Relaxed crystal structures

LaPdSn (P63mc), relaxed in r2SCAN:
{"group": "P6_3mc", "cell": {"a": 4.634, "c": 8.326}, "sites": [["La", "2a", 0, 0, 0.25], ["Pd", "2b", "1/3", "2/3", 0.5364], ["Sn", "2b", "1/3", "2/3", 0.9856]]}

LaPdSn (P63/mmc), relaxed in r2SCAN:
{"group": "P6_3/mmc", "cell": {"a": 4.654, "c": 8.27}, "sites": [["La", "2a", 0, 0, 0], ["Pd", "2c", "1/3", "2/3", 0.25], ["Sn", "2d", "1/3", "2/3", 0.75]]}

LaPdGe (Pnma), relaxed in r2SCAN:
{"group": "Pnma", "cell": {"a": 7.685, "b": 4.526, "c": 7.649}, "sites": [["La", "4c", 0.0079, 0.25, 0.7151], ["Pd", "4c", 0.2911, 0.25, 0.4178], ["Ge", "4c", 0.2045, 0.25, 0.0864]]}

AcPdSn (Pnma), relaxed in r2SCAN:
{"group": "Pnma", "cell": {"a": 7.993, "b": 4.867, "c": 8.151}, "sites": [["Ac", "4c", 0.0171, 0.25, 0.7009], ["Pd", "4c", 0.3031, 0.25, 0.4157], ["Sn", "4c", 0.1852, 0.25, 0.0871]]}

LaPdGe (Imm2), relaxed in r2SCAN:
{"group": "Imm2", "cell": {"a": 4.506, "b": 22.793, "c": 7.76}, "sites": [["La", "2a", 0, 0, 0], ["La", "2b", 0, 0.5, 0.0659], ["La", "4d", 0, 0.1637, 0.0697], ["La", "4d", 0, 0.331, 0.0108], ["Pd", "4d", 0, 0.0763, 0.3659], ["Pd", "4d", 0, 0.2436, 0.7059], ["Pd", "4d", 0, 0.3977, 0.3642], ["Ge", "4d", 0, 0.0876, 0.6979], ["Ge", "4d", 0, 0.2676, 0.3739], ["Ge", "4d", 0, 0.4367, 0.6997]]}

CePdGe (Pnma), relaxed in r2SCAN:
{"group": "Pnma", "cell": {"a": 7.384, "b": 4.478, "c": 7.62}, "sites": [["Ce", "4c", 0.0056, 0.25, 0.7145], ["Pd", "4c", 0.2929, 0.25, 0.418], ["Ge", "4c", 0.2008, 0.25, 0.0872]]}

AcPdSn (P-6m2), relaxed in r2SCAN:
{"group": "P-6m2", "cell": {"a": 4.757, "c": 4.23}, "sites": [["Ac", "1a", 0, 0, 0], ["Pd", "1d", "1/3", "2/3", 0.5], ["Sn", "1f", "2/3", "1/3", 0.5]]}

YPdSn (P-6m2), relaxed in r2SCAN:
{"group": "P-6m2", "cell": {"a": 4.635, "c": 7.192}, "sites": [["Y", "1a", 0, 0, 0], ["Y", "1b", 0, 0, 0.5], ["Pd", "2h", "1/3", "2/3", 0.2276], ["Sn", "2i", "2/3", "1/3", 0.2651]]}

AcPdGe (P-6m2), relaxed in r2SCAN:
{"group": "P-6m2", "cell": {"a": 4.403, "c": 4.457}, "sites": [["Ac", "1a", 0, 0, 0], ["Pd", "1d", "1/3", "2/3", 0.5], ["Ge", "1f", "2/3", "1/3", 0.5]]}

AcPdSn (Imm2), relaxed in r2SCAN:
{"group": "Imm2", "cell": {"a": 4.838, "b": 8.045, "c": 8.284}, "sites": [["Ac", "2a", 0, 0, 0], ["Ac", "2b", 0, 0.5, 0.0653], ["Pd", "4d", 0, 0.2315, 0.3639], ["Sn", "4d", 0, 0.2949, 0.6989]]}

AcNiSn (Pnma), relaxed in r2SCAN:
{"group": "Pnma", "cell": {"a": 8.046, "b": 4.854, "c": 7.469}, "sites": [["Ac", "4c", 0.0334, 0.25, 0.6897], ["Ni", "4c", 0.3294, 0.25, 0.4218], ["Sn", "4c", 0.1787, 0.25, 0.1017]]}
